Relaxed structures from a DFT study of these cases:
- a Ga vacancy with added H near the interface of amorphous Al2O3 on amorphous InGa3Zn2O8
- a Ga vacancy near the interface of amorphous Al2O3 on amorphous InGa3Zn2O8

They can include metastable forms and reference structures, such as a clean host or a free molecule. Learned potentials proposed many of the starting structures, and made any amorphous part.

A periodic cell (Al52Ga29HIn10O158Zn20, charge -1, net moment 1 μB), relaxed in r2SCAN:
270
Lattice="11 0 0 0 11 0 0 0 25.3497" pbc="T T T"
Ga 8.356 3.901 0.229
O 7.851 9.365 0.232
O 0.271 9.897 0.272
In 2.5 3.895 0.434
Zn 7.556 0.328 0.713
Zn 3.59 0.676 0.682
O 5.606 7.187 0.77
Ga 9.571 9.076 0.935
Ga 5.524 5.228 0.982
Ga 3.401 7.334 1.027
O 5.757 3.186 1.214
O 3.665 5.464 1.161
O 8.924 5.459 1.172
O 1.484 7.718 1.206
In 10.962 6.172 1.26
O 8.981 2.817 1.602
O 2.976 2.288 1.687
Zn 10.929 2.858 1.704
O 3.283 10.091 1.721
O 0.342 0.971 1.755
Zn 1.427 9.718 1.895
O 8.973 10.543 2.13
O 6.266 0.35 2.177
O 9.857 7.781 2.339
O 0.773 4.46 2.351
Ga 6.025 2.092 2.631
O 5.982 5.498 2.823
Zn 8.288 6.394 2.795
O 3.894 7.81 2.802
O 7.243 7.988 3.125
Ga 10.271 0.363 3.166
Zn 8.707 3.658 3.282
Ga 5.597 7.284 3.33
Ga 2.818 2.016 3.473
Ga 3.828 9.843 3.452
In 7.277 10.01 3.476
O 0.372 9.819 3.597
O 7.288 2.438 3.928
O 4.646 2.52 3.897
O 0.972 6.708 3.901
Zn 4.783 4.559 3.961
Ga 10.721 8.053 3.964
O 2.843 0.336 4.114
Ga 1.284 4.801 4.11
O 10.009 1.867 4.259
O 8.724 5.222 4.318
Zn 2.807 7.134 4.42
O 5.407 9.769 4.383
O 1.75 2.944 4.597
O 3.116 5.197 4.737
O 8.684 10.688 4.902
O 2.956 8.936 5.072
Zn 1.589 10.357 5.134
Ga 8.306 1.524 5.212
O 5.121 7.23 5.165
Ga 5.471 2.424 5.614
O 5.922 4.231 5.646
O 10.018 7.973 5.628
Zn 10.763 2.853 5.846
O 0.54 4.684 5.865
Ga 4.647 8.886 5.995
O 6.666 1.135 6.138
In 7.848 4.968 6.243
Zn 4.838 5.858 6.427
O 8.789 2.849 6.498
In 2.434 3.893 6.638
Zn 10.771 6.327 6.613
In 9.159 9.573 6.676
O 0.514 10.301 6.671
O 4.04 2.468 6.794
O 4.587 10.478 7.009
O 7.109 9.15 7.13
O 0.963 2.39 7.423
O 1.409 7.085 7.365
O 9.24 5.707 7.524
Ga 6.368 10.809 7.485
O 6.382 6.007 7.61
Ga 0.884 8.749 7.739
Zn 1.556 0.539 7.8
O 3.697 5.145 7.813
O 4.278 8.074 7.818
O 8.78 0.2 8.084
Ga 4.468 1.966 8.515
In 8.056 2.22 8.47
O 10.16 8.837 8.475
O 6.155 1.234 8.724
Zn 2.909 6.778 8.707
In 6.314 7.843 8.717
Ga 3.926 9.821 8.7
O 2.065 9.616 8.8
O 3.211 0.752 8.959
Ga 5.519 4.846 8.971
O 7.186 4.019 9.102
Ga 0.366 2.679 9.212
Zn 8.899 5.1 9.322
O 9.647 3.162 9.535
O 5.632 9.774 9.547
O 0.24 0.811 9.681
O 4.539 3.345 9.725
O 1.63 3.89 9.7
Ga 9.583 10.877 9.777
O 5.107 6.392 9.949
O 7.907 7.34 9.978
Ga 9.675 7.85 9.951
O 10.237 6.175 10.372
Zn 1.904 10.997 10.394
O 2.039 7.095 10.465
Zn 6.306 0.292 10.637
O 8.224 0.955 10.571
Ga 3.054 3.306 10.835
H 5.399 6.575 10.882
O 9.888 9.453 10.999
In 1.023 5.389 11.201
O 3.089 9.794 11.301
O 2.354 1.707 11.478
In 9.084 2.565 11.68
Zn 7.898 6.417 11.755
Ga 2.413 8.21 11.887
O 5.211 1.177 11.987
O 10.993 3.44 11.971
O 3.038 4.681 11.985
O 8.316 4.603 12.088
O 6.048 6.897 12.365
Zn 3.623 0.232 12.508
Ga 1.008 1.631 12.794
O 10.205 1.095 12.917
Zn 4.516 5.538 12.901
Ga 9.942 9.1 12.858
O 8.491 7.908 12.958
O 0.721 8.333 12.991
O 3.542 7.423 13.11
Ga 5.946 2.24 13.269
O 0.52 5.654 13.274
O 7.809 2.321 13.439
O 1.901 0.109 13.474
O 5.9 4.07 13.453
Ga 6.689 8.29 13.479
O 6.504 10.085 13.638
Al 0.017 4.051 13.669
Al 7.803 4.187 13.746
O 1.206 2.848 14.125
Al 0.725 7.056 14.253
O 9.767 9.989 14.475
O 9.513 3.985 14.579
Ga 9.548 0.89 14.678
O 7.545 5.672 14.758
Al 3.739 7.549 14.919
O 5.457 1.516 14.969
O 4.228 5.752 15.026
O 5.809 7.659 15.06
O 3.374 9.378 15.08
Al 1.995 10.516 15.103
Al 6.433 10.982 15.128
O 2.085 6.796 15.286
O 10.37 7.287 15.336
Al 5.904 5.795 15.568
O 3.192 3.441 15.651
Al 8.798 6.526 15.734
O 8.028 0.472 15.795
Al 2.63 5.125 15.828
Al 1.539 2.567 15.869
O 2.312 0.96 16.049
O 10.552 1.874 15.988
Al 10.02 8.976 15.985
Al 4.741 2.778 16.105
O 8.322 8.246 16.102
O 0.732 9.673 16.06
O 0.802 4.294 16.181
Al 9.895 3.595 16.388
O 5.877 4.137 16.404
O 5.788 9.911 16.39
Al 6.628 8.29 16.659
Al 4.125 9.482 16.69
O 9.035 5.205 16.923
O 8.161 2.894 16.964
O 4.087 7.754 16.961
O 6.722 6.411 17.137
Al 7.369 4.431 17.334
Al 8.04 1.227 17.425
O 4.425 1.959 17.619
O 2.695 5.372 17.594
O 2.996 10.245 17.697
O 1.622 2.541 17.834
Al 1.247 9.661 17.778
Al 2.785 1.075 17.912
Al 2.956 7.032 18.12
O 10.255 9.123 18.088
O 10.364 3.483 18.241
Al 1.234 4.383 18.169
O 1.485 7.995 18.247
O 6.629 0.632 18.31
O 6.887 8.596 18.4
O 9.421 0.805 18.462
Al 10.996 1.82 18.53
O 0.958 0.208 18.613
O 0.182 5.772 18.583
Al 9.53 5.078 18.944
Al 7.305 6.884 18.87
Al 10.819 7.469 18.934
O 7.568 4.815 19.059
O 9.052 6.903 19.074
Al 5.241 1.599 19.178
Al 9.53 10.25 19.335
Al 6.467 10.107 19.357
O 3.512 0.992 19.664
O 4.833 9.39 19.697
O 3.55 6.854 19.761
O 1.932 4.282 20.01
O 6.042 2.96 20.113
O 6.048 6.494 20.073
O 8.033 10.041 20.226
O 0.52 1.9 20.271
Al 1.043 0.163 20.488
Al 6.23 4.75 20.497
O 5.828 0.512 20.613
O 2.198 9.775 20.604
O 9.836 4.734 20.677
Al 3.002 5.511 20.747
O 0.254 7.529 20.667
Al 4.983 7.858 20.659
Al 3.869 10.53 20.669
O 10.504 10.319 20.781
Al 1.377 3.075 21.195
O 4.431 4.64 21.367
Al 6.636 1.88 21.467
Al 0.108 5.84 21.518
Al 1.816 8.173 21.531
O 6.313 8.567 21.692
O 1.868 6.269 21.878
O 3.662 8.196 21.91
Al 7.678 9.564 21.901
O 8.316 2.358 21.984
O 7.25 4.903 22.029
Al 8.937 4.233 22.149
O 2.747 2.472 22.23
O 1.079 0.394 22.291
O 0.491 4.005 22.383
O 4.001 10.958 22.481
Al 4.186 3.429 22.648
Al 10.697 10.174 22.601
O 9.169 9.057 22.733
O 5.687 2.5 22.837
O 9.858 6.057 22.766
O 7.18 0.084 22.876
Al 2.555 0.849 23.039
O 0.889 8.821 23.041
Al 8.496 1.344 23.46
Al 6.634 5.768 23.459
O 5.057 6.382 23.482
Al 4.273 7.907 23.507
Al 5.45 10.799 23.537
Al 9.303 7.478 23.564
O 10.007 0.479 23.883
O 9.312 3.8 23.943
Al 0.081 3.978 24.063
O 7.638 7.106 24.068
O 5.424 9.147 24.19
O 4.074 3.498 24.417
O 2.148 0.576 24.7
O 2.938 8.007 24.657
Al 5.739 2.616 24.764
O 6.676 4.573 24.837
Al 1.112 8.383 24.79
O 5.157 0.883 24.896
O 7.57 1.926 24.867
O 0.957 5.172 25.006
O 10.322 7.7 25.004
O 0.543 2.605 25.084
Al 6.631 8.193 25.092
Al 0.432 0.757 25.229

A periodic cell (Al52Ga29HIn10O158Zn20), relaxed in r2SCAN:
270
Lattice="11 0 0 0 11 0 0 0 25.3497" pbc="T T T"
Ga 8.357 3.892 0.226
O 7.855 9.367 0.235
O 0.274 9.896 0.277
In 2.501 3.892 0.432
Zn 7.569 0.334 0.72
Zn 3.587 0.675 0.691
O 5.591 7.176 0.737
Ga 9.575 9.075 0.939
Ga 5.523 5.22 0.987
Ga 3.401 7.328 1.037
O 5.759 3.189 1.218
O 3.663 5.457 1.173
O 8.923 5.454 1.164
O 1.487 7.715 1.213
In 10.962 6.168 1.259
O 8.991 2.81 1.597
O 2.975 2.29 1.691
Zn 10.939 2.859 1.708
O 3.288 10.089 1.73
O 0.349 0.971 1.761
Zn 1.431 9.716 1.901
O 8.98 10.543 2.132
O 6.271 0.352 2.179
O 9.86 7.776 2.342
O 0.771 4.465 2.363
Ga 6.028 2.092 2.634
O 5.98 5.504 2.825
Zn 8.287 6.392 2.785
O 3.903 7.806 2.812
O 7.24 7.991 3.097
Ga 10.277 0.363 3.171
Zn 8.717 3.652 3.274
Ga 5.603 7.286 3.35
Ga 2.816 2.019 3.477
Ga 3.835 9.85 3.461
In 7.284 10.01 3.472
O 0.376 9.816 3.603
O 7.293 2.444 3.929
O 4.646 2.519 3.9
O 0.976 6.711 3.918
Zn 4.777 4.553 3.951
Ga 10.72 8.053 3.967
O 2.844 0.341 4.123
Ga 1.287 4.81 4.122
O 10.013 1.868 4.263
O 8.73 5.221 4.307
Zn 2.804 7.147 4.425
O 5.416 9.769 4.386
O 1.76 2.961 4.605
O 3.133 5.215 4.773
O 8.686 10.689 4.902
O 2.974 8.941 5.082
Zn 1.594 10.354 5.14
Ga 8.305 1.525 5.213
O 5.157 7.24 5.188
Ga 5.465 2.421 5.619
O 5.911 4.231 5.643
O 10.018 7.968 5.632
Zn 10.767 2.848 5.847
O 0.539 4.688 5.882
Ga 4.669 8.901 6.008
O 6.67 1.142 6.147
In 7.84 4.95 6.215
Zn 4.819 5.855 6.41
O 8.79 2.858 6.496
Zn 10.767 6.33 6.619
In 2.431 3.89 6.658
In 9.156 9.571 6.674
O 0.514 10.304 6.673
O 4.039 2.476 6.805
O 4.602 10.489 7.021
O 7.105 9.145 7.127
O 0.961 2.392 7.427
O 1.404 7.087 7.367
O 9.213 5.725 7.51
Ga 6.387 10.814 7.506
O 6.369 6.007 7.59
Ga 0.882 8.755 7.742
Zn 1.557 0.541 7.805
O 3.711 5.157 7.823
O 4.284 8.079 7.825
O 8.759 0.198 8.08
Ga 4.471 1.964 8.522
In 8.058 2.229 8.469
O 10.158 8.845 8.477
O 6.161 1.248 8.735
Zn 2.915 6.803 8.713
In 6.322 7.848 8.721
Ga 3.933 9.83 8.708
O 2.07 9.617 8.802
O 3.212 0.753 8.966
Ga 5.49 4.853 8.972
O 7.178 4.05 9.065
Ga 0.362 2.684 9.218
Zn 8.89 5.123 9.326
O 9.641 3.179 9.529
O 5.647 9.783 9.547
O 0.233 0.813 9.678
O 4.541 3.347 9.73
O 1.639 3.889 9.695
Ga 9.579 10.874 9.77
O 5.117 6.404 9.949
O 7.925 7.294 9.954
Ga 9.684 7.85 9.956
O 10.268 6.172 10.334
Zn 1.899 0 10.397
O 2.047 7.102 10.464
Zn 6.311 0.298 10.649
O 8.228 0.961 10.565
Ga 3.056 3.303 10.841
H 5.415 6.589 10.885
O 9.877 9.453 10.997
In 1.035 5.393 11.196
O 3.087 9.799 11.301
O 2.349 1.708 11.48
In 9.085 2.56 11.683
Zn 7.88 6.414 11.762
Ga 2.408 8.216 11.893
O 5.202 1.189 11.981
O 0 3.435 11.963
O 3.042 4.686 11.985
O 8.325 4.598 12.073
O 6.051 6.89 12.351
Zn 3.622 0.233 12.511
Ga 1.004 1.633 12.796
O 10.2 1.1 12.926
Zn 4.516 5.585 12.879
Ga 9.935 9.097 12.859
O 8.485 7.911 12.953
O 0.714 8.335 12.988
O 3.518 7.421 13.114
Ga 5.933 2.254 13.262
O 0.52 5.654 13.265
O 7.794 2.331 13.429
O 5.894 4.089 13.438
O 1.895 0.11 13.472
Ga 6.673 8.288 13.462
O 6.494 10.085 13.623
Al 0.015 4.052 13.661
Al 7.805 4.19 13.737
O 1.202 2.852 14.127
Al 0.728 7.054 14.249
O 9.769 9.987 14.477
O 9.513 3.983 14.575
Ga 9.553 0.884 14.687
O 7.546 5.668 14.755
Al 3.721 7.545 14.914
O 5.45 1.52 14.958
O 4.22 5.751 15.022
O 5.808 7.656 15.052
O 3.365 9.377 15.074
Al 1.986 10.512 15.1
Al 6.43 10.985 15.113
O 2.073 6.792 15.302
O 10.369 7.283 15.328
Al 5.9 5.794 15.555
O 3.185 3.437 15.655
Al 8.799 6.523 15.727
O 8.023 0.476 15.788
Al 2.629 5.123 15.829
Al 1.534 2.561 15.871
O 10.554 1.871 15.995
Al 10.019 8.969 15.982
O 2.31 0.952 16.05
Al 4.737 2.776 16.1
O 8.324 8.241 16.105
O 0.73 9.668 16.064
O 0.795 4.29 16.192
Al 9.894 3.594 16.386
O 5.876 4.133 16.39
O 5.789 9.912 16.379
Al 6.625 8.289 16.647
Al 4.125 9.483 16.677
O 9.038 5.207 16.925
O 8.162 2.895 16.964
O 4.086 7.756 16.957
O 6.717 6.405 17.133
Al 7.365 4.433 17.323
Al 8.039 1.227 17.42
O 4.425 1.957 17.617
O 2.692 5.367 17.598
O 3.003 10.241 17.701
O 1.62 2.533 17.836
Al 1.25 9.657 17.78
Al 2.787 1.073 17.912
Al 2.956 7.03 18.111
O 10.253 9.115 18.094
O 10.362 3.481 18.246
Al 1.233 4.373 18.166
O 6.629 0.631 18.309
O 1.484 7.992 18.256
O 6.88 8.594 18.393
O 9.417 0.798 18.462
Al 10.993 1.813 18.529
O 0.957 0.2 18.617
O 0.182 5.767 18.599
Al 9.521 5.067 18.943
Al 7.299 6.88 18.86
Al 10.815 7.47 18.928
O 7.562 4.814 19.054
O 9.051 6.898 19.077
Al 5.241 1.6 19.174
Al 6.468 10.107 19.345
Al 9.529 10.245 19.336
O 3.512 0.993 19.663
O 4.84 9.383 19.713
O 3.557 6.849 19.754
O 1.928 4.275 20.008
O 6.042 2.956 20.115
O 6.053 6.495 20.079
O 8.028 10.029 20.227
O 0.515 1.894 20.273
Al 1.042 0.157 20.488
Al 6.234 4.745 20.494
O 5.822 0.505 20.611
O 2.206 9.774 20.61
O 9.824 4.729 20.68
Al 3.004 5.502 20.732
O 0.246 7.519 20.669
Al 4.969 7.841 20.656
Al 3.878 10.541 20.673
O 10.504 10.306 20.783
Al 1.378 3.066 21.195
O 4.428 4.637 21.366
Al 6.633 1.872 21.467
Al 0.1 5.82 21.526
Al 1.816 8.182 21.537
O 6.31 8.566 21.693
O 1.864 6.277 21.851
O 3.662 8.182 21.916
Al 7.682 9.571 21.909
O 8.314 2.353 21.98
O 7.248 4.896 22.028
Al 8.925 4.211 22.146
O 2.746 2.466 22.232
O 1.078 0.39 22.293
O 0.5 4.013 22.379
O 4.001 10.954 22.486
Al 4.186 3.422 22.647
Al 10.697 10.175 22.608
O 9.169 9.056 22.737
O 5.684 2.491 22.838
O 9.86 6.054 22.774
O 7.179 0.087 22.875
Al 2.553 0.844 23.043
O 0.889 8.816 23.044
Al 8.499 1.349 23.463
Al 6.643 5.764 23.46
O 5.064 6.387 23.453
Al 4.272 7.913 23.517
Al 5.45 10.81 23.543
Al 9.307 7.477 23.569
O 10.008 0.479 23.886
O 9.314 3.786 23.936
Al 0.083 3.976 24.061
O 7.638 7.108 24.064
O 5.437 9.148 24.176
O 4.078 3.505 24.415
O 2.149 0.571 24.704
O 2.94 8.005 24.664
Al 5.738 2.618 24.767
O 6.675 4.571 24.835
Al 1.114 8.382 24.797
O 5.153 0.886 24.904
O 7.568 1.929 24.869
O 0.958 5.171 25.005
O 10.325 7.699 25.008
O 0.548 2.605 25.084
Al 6.639 8.196 25.093
Al 0.434 0.756 25.235

A periodic cell (Al52Ga29HIn10O158Zn20, charge -1, net moment 1 μB), relaxed in r2SCAN:
270
Lattice="11 0 0 0 11 0 0 0 25.3497" pbc="T T T"
Ga 8.355 3.887 0.231
O 7.848 9.352 0.235
O 0.271 9.885 0.274
In 2.501 3.881 0.432
Zn 7.548 0.313 0.708
Zn 3.592 0.664 0.68
O 5.611 7.175 0.778
Ga 9.57 9.064 0.933
Ga 5.525 5.215 0.979
Ga 3.399 7.32 1.025
O 5.759 3.172 1.214
O 8.923 5.445 1.177
O 3.665 5.451 1.161
O 1.484 7.705 1.206
In 10.96 6.16 1.258
O 8.979 2.804 1.608
O 2.977 2.276 1.687
Zn 10.926 2.848 1.703
O 3.281 10.083 1.723
O 0.344 0.96 1.756
Zn 1.427 9.703 1.895
O 8.972 10.53 2.131
O 6.264 0.336 2.177
O 9.855 7.769 2.34
O 0.77 4.448 2.352
Ga 6.024 2.078 2.63
O 5.981 5.481 2.822
Zn 8.289 6.381 2.798
O 3.893 7.799 2.799
O 7.244 7.974 3.134
Ga 10.272 0.352 3.161
Zn 8.699 3.648 3.284
Ga 5.596 7.269 3.321
Ga 2.815 2.002 3.472
Ga 3.827 9.833 3.453
In 7.276 9.996 3.473
O 0.37 9.807 3.598
O 7.283 2.425 3.933
O 4.643 2.507 3.897
O 0.969 6.697 3.904
Zn 4.78 4.546 3.959
Ga 10.719 8.042 3.964
O 2.842 0.324 4.119
Ga 1.279 4.788 4.109
O 10.006 1.848 4.262
O 8.72 5.209 4.324
Zn 2.807 7.12 4.411
O 5.404 9.759 4.385
O 1.748 2.93 4.597
O 3.113 5.183 4.736
O 8.673 10.672 4.908
O 2.952 8.921 5.069
Zn 1.586 10.342 5.135
Ga 8.303 1.508 5.213
O 5.117 7.215 5.159
Ga 5.469 2.413 5.612
O 5.917 4.219 5.649
O 10.018 7.96 5.63
Zn 10.757 2.841 5.843
O 0.536 4.67 5.863
Ga 4.643 8.869 5.99
O 6.663 1.126 6.145
In 7.842 4.957 6.249
Zn 4.833 5.847 6.424
O 8.786 2.834 6.499
In 2.43 3.874 6.631
Zn 10.763 6.31 6.612
In 9.149 9.556 6.677
O 0.514 10.283 6.675
O 4.036 2.451 6.793
O 4.578 10.459 7.007
O 7.1 9.134 7.135
O 0.956 2.375 7.421
O 1.398 7.064 7.377
O 9.233 5.697 7.531
Ga 6.358 10.793 7.479
O 6.373 5.996 7.614
Ga 0.877 8.73 7.741
Zn 1.547 0.524 7.798
O 3.693 5.124 7.811
O 4.267 8.054 7.814
O 8.776 0.184 8.086
Ga 4.458 1.944 8.513
In 8.044 2.199 8.466
O 10.15 8.82 8.474
O 6.143 1.21 8.728
Zn 2.901 6.755 8.708
In 6.298 7.827 8.719
Ga 3.916 9.8 8.695
O 2.057 9.586 8.815
O 3.198 0.73 8.953
Ga 5.504 4.823 8.961
O 7.172 3.996 9.093
Ga 0.354 2.659 9.206
Zn 8.888 5.072 9.318
O 9.635 3.142 9.535
O 5.613 9.751 9.554
O 0.232 0.793 9.68
O 4.524 3.323 9.724
O 1.613 3.875 9.7
Ga 9.575 10.865 9.781
O 5.087 6.367 9.945
Ga 9.657 7.838 9.946
O 7.881 7.35 9.999
O 10.204 6.162 10.389
Zn 1.897 10.972 10.393
O 2.031 7.064 10.475
Zn 6.296 0.271 10.635
O 8.214 0.938 10.574
Ga 3.036 3.285 10.829
H 5.358 6.54 10.879
O 9.886 9.437 11.001
In 0.997 5.364 11.201
O 3.084 9.773 11.309
O 2.342 1.683 11.473
In 9.072 2.554 11.681
Zn 7.914 6.409 11.752
Ga 2.414 8.187 11.882
O 5.206 1.154 11.992
O 10.979 3.425 11.974
O 3.011 4.65 11.991
O 8.289 4.596 12.09
O 6.007 6.923 12.386
Zn 3.614 0.217 12.511
Ga 1 1.61 12.793
O 10.2 1.073 12.915
Zn 4.492 5.432 12.947
Ga 9.945 9.091 12.857
O 8.487 7.891 12.961
O 0.729 8.312 12.988
O 3.595 7.402 13.095
Ga 5.947 2.209 13.275
O 0.499 5.638 13.273
O 7.809 2.304 13.44
O 1.896 0.09 13.475
O 5.893 4.038 13.464
Ga 6.704 8.294 13.507
Al 0.012 4.031 13.675
Al 7.794 4.172 13.748
O 6.517 10.085 13.652
O 1.206 2.829 14.119
Al 0.712 7.038 14.252
O 9.771 9.969 14.476
O 9.504 3.967 14.581
Ga 9.551 0.873 14.68
O 7.54 5.666 14.754
Al 3.766 7.538 14.93
O 5.462 1.501 14.981
O 4.239 5.736 15.033
O 5.81 7.653 15.072
O 3.384 9.365 15.076
Al 2.001 10.502 15.106
Al 6.439 10.974 15.146
O 2.102 6.781 15.241
O 10.371 7.271 15.346
O 3.198 3.429 15.643
Al 5.912 5.784 15.585
Al 8.794 6.513 15.74
O 8.038 0.455 15.804
Al 2.626 5.109 15.823
Al 1.542 2.553 15.865
O 2.318 0.948 16.047
O 10.556 1.861 15.984
Al 10.024 8.964 15.997
Al 4.745 2.768 16.11
O 8.322 8.237 16.098
O 0.738 9.659 16.059
O 0.806 4.284 16.164
Al 9.893 3.579 16.388
O 5.881 4.126 16.415
O 5.791 9.898 16.399
Al 6.635 8.282 16.673
Al 4.128 9.471 16.694
O 9.03 5.188 16.921
O 8.162 2.876 16.968
O 4.081 7.739 16.957
O 6.727 6.405 17.142
Al 7.373 4.41 17.346
Al 8.044 1.212 17.434
O 4.425 1.951 17.624
O 2.692 5.365 17.584
O 2.997 10.234 17.695
O 1.625 2.534 17.828
Al 1.249 9.65 17.78
Al 2.786 1.064 17.914
Al 2.956 7.02 18.126
O 10.257 9.114 18.083
O 10.368 3.472 18.236
Al 1.235 4.376 18.172
O 1.488 7.985 18.242
O 6.63 0.62 18.312
O 6.892 8.586 18.409
O 9.427 0.794 18.466
Al 0.001 1.81 18.531
O 0.963 0.2 18.61
O 0.183 5.763 18.568
Al 9.538 5.072 18.942
Al 7.311 6.872 18.879
Al 10.826 7.455 18.941
O 7.572 4.805 19.065
O 9.056 6.894 19.069
Al 5.242 1.587 19.183
Al 9.533 10.238 19.338
Al 6.468 10.097 19.367
O 3.514 0.978 19.665
O 4.832 9.38 19.694
O 3.551 6.84 19.764
O 1.936 4.273 20.011
O 6.045 2.949 20.114
O 6.05 6.483 20.077
O 8.037 10.034 20.229
O 0.526 1.891 20.268
Al 1.046 0.154 20.488
Al 6.232 4.739 20.503
O 5.833 0.501 20.616
O 2.196 9.763 20.602
O 9.845 4.729 20.673
O 0.258 7.522 20.667
Al 4.986 7.849 20.661
Al 3.865 10.513 20.67
Al 3.002 5.502 20.76
O 10.505 10.315 20.782
Al 1.377 3.067 21.196
O 4.437 4.63 21.371
Al 6.642 1.871 21.468
Al 0.114 5.845 21.513
Al 1.811 8.154 21.529
O 6.314 8.562 21.689
O 1.874 6.25 21.896
O 3.663 8.187 21.908
Al 7.681 9.554 21.903
O 8.322 2.349 21.985
O 7.257 4.893 22.031
Al 8.952 4.232 22.15
O 2.749 2.463 22.231
O 1.082 0.384 22.291
O 0.48 3.983 22.385
O 4.002 10.948 22.481
Al 4.189 3.417 22.648
Al 10.701 10.163 22.599
O 9.172 9.046 22.734
O 5.691 2.489 22.838
O 9.86 6.043 22.766
O 7.184 0.073 22.879
Al 2.557 0.84 23.039
O 0.891 8.811 23.044
Al 8.501 1.336 23.46
Al 6.637 5.756 23.459
O 5.061 6.374 23.489
Al 4.271 7.896 23.505
Al 5.452 10.786 23.534
Al 9.306 7.465 23.562
O 10.011 0.469 23.884
O 9.312 3.791 23.949
Al 0.082 3.966 24.065
O 7.641 7.094 24.068
O 5.423 9.135 24.191
O 4.077 3.485 24.418
O 2.15 0.565 24.7
O 2.939 7.996 24.658
Al 5.742 2.603 24.764
O 6.677 4.561 24.839
Al 1.113 8.371 24.789
O 5.161 0.869 24.896
O 7.572 1.916 24.869
O 0.958 5.16 25.009
O 10.323 7.687 25.004
O 0.544 2.594 25.088
Al 6.63 8.179 25.09
Al 0.433 0.745 25.228
